Relaxed point defects in CaO2 (C2/c)

Each is one defect in a periodic cell, named by the atoms that it adds and removes. Nearby atoms may have rearranged, and its site needn't be the most stable one. Unless it was free, the lattice is the bulk crystal's, which may come from another functional.

O in place of one Ca atom (Ca23O49, charge +1, atomic moments summing to 0.8 μB), loosely relaxed in r2SCAN+rVV10:
72
Lattice="-6.556 5.4235 6.2754 6.556 5.4235 -6.2754 -6.9524 5.4235 -5.9971" pbc="T T T"
O -0.598 8.525 -8.655
O -3.962 10.373 -8.624
Ca -2.767 8.506 -7.628
Ca -2.777 12.08 -7.524
O 1.867 8.477 -6.68
O -1.505 10.31 -6.658
O -1.556 6.744 -6.626
O -4.871 8.484 -6.626
O -4.927 12.129 -6.635
O 4.528 5.92 -5.768
O -2.214 5.934 -5.551
O 1.203 7.739 -5.565
O -2.225 9.596 -5.556
O -5.613 7.76 -5.547
O -5.604 11.389 -5.526
O -5.623 14.983 -5.486
Ca 2.336 5.885 -4.673
Ca -1.008 4.131 -4.579
Ca -4.371 5.968 -4.567
Ca -0.999 7.753 -4.586
Ca -1.003 11.381 -4.564
Ca -4.444 9.536 -4.546
Ca -4.389 13.165 -4.508
Ca -7.761 14.919 -4.469
Ca -7.745 11.293 -4.411
O 3.617 4.135 -3.72
O -8.555 8.322 -3.685
O -3.166 4.138 -3.552
O 0.235 5.921 -3.623
O -3.137 7.731 -3.584
O 0.225 9.576 -3.584
O -3.172 11.332 -3.579
O -6.524 13.156 -3.482
O -6.562 5.929 -3.443
O -6.222 10.007 -3.238
O -0.441 3.06 -2.501
O -3.868 4.891 -2.471
O -7.164 6.663 -2.471
O -0.439 6.681 -2.526
O -3.876 8.419 -2.486
O -0.463 10.321 -2.483
O -10.539 8.439 -2.383
O -3.706 12.13 -2.43
O -10.562 12.132 -2.299
O -7.225 10.42 -2.239
Ca 0.816 4.858 -1.558
Ca -2.656 10.183 -1.611
Ca -2.564 3.093 -1.482
Ca -2.614 6.677 -1.494
Ca 0.748 8.476 -1.534
Ca -6.016 8.552 -1.464
Ca -5.915 12.092 -1.438
Ca -5.918 4.792 -1.32
Ca -9.323 10.325 -1.343
O -1.35 4.919 -0.561
O -4.817 6.707 -0.48
O -1.408 8.502 -0.527
O -1.398 1.233 -0.44
O -8.136 8.476 -0.372
O -4.688 10.283 -0.433
O -11.48 10.265 -0.332
O -2.214 4.354 0.453
O -2.026 7.696 0.577
O -5.413 9.54 0.641
O -5.424 5.954 0.662
O -8.789 7.729 0.749
Ca -4.231 4.216 1.627
Ca -4.176 7.749 1.615
O -2.793 2.332 2.48
O -2.97 5.938 2.584
O -6.319 7.746 2.663
Ca -5.741 6.692 4.736
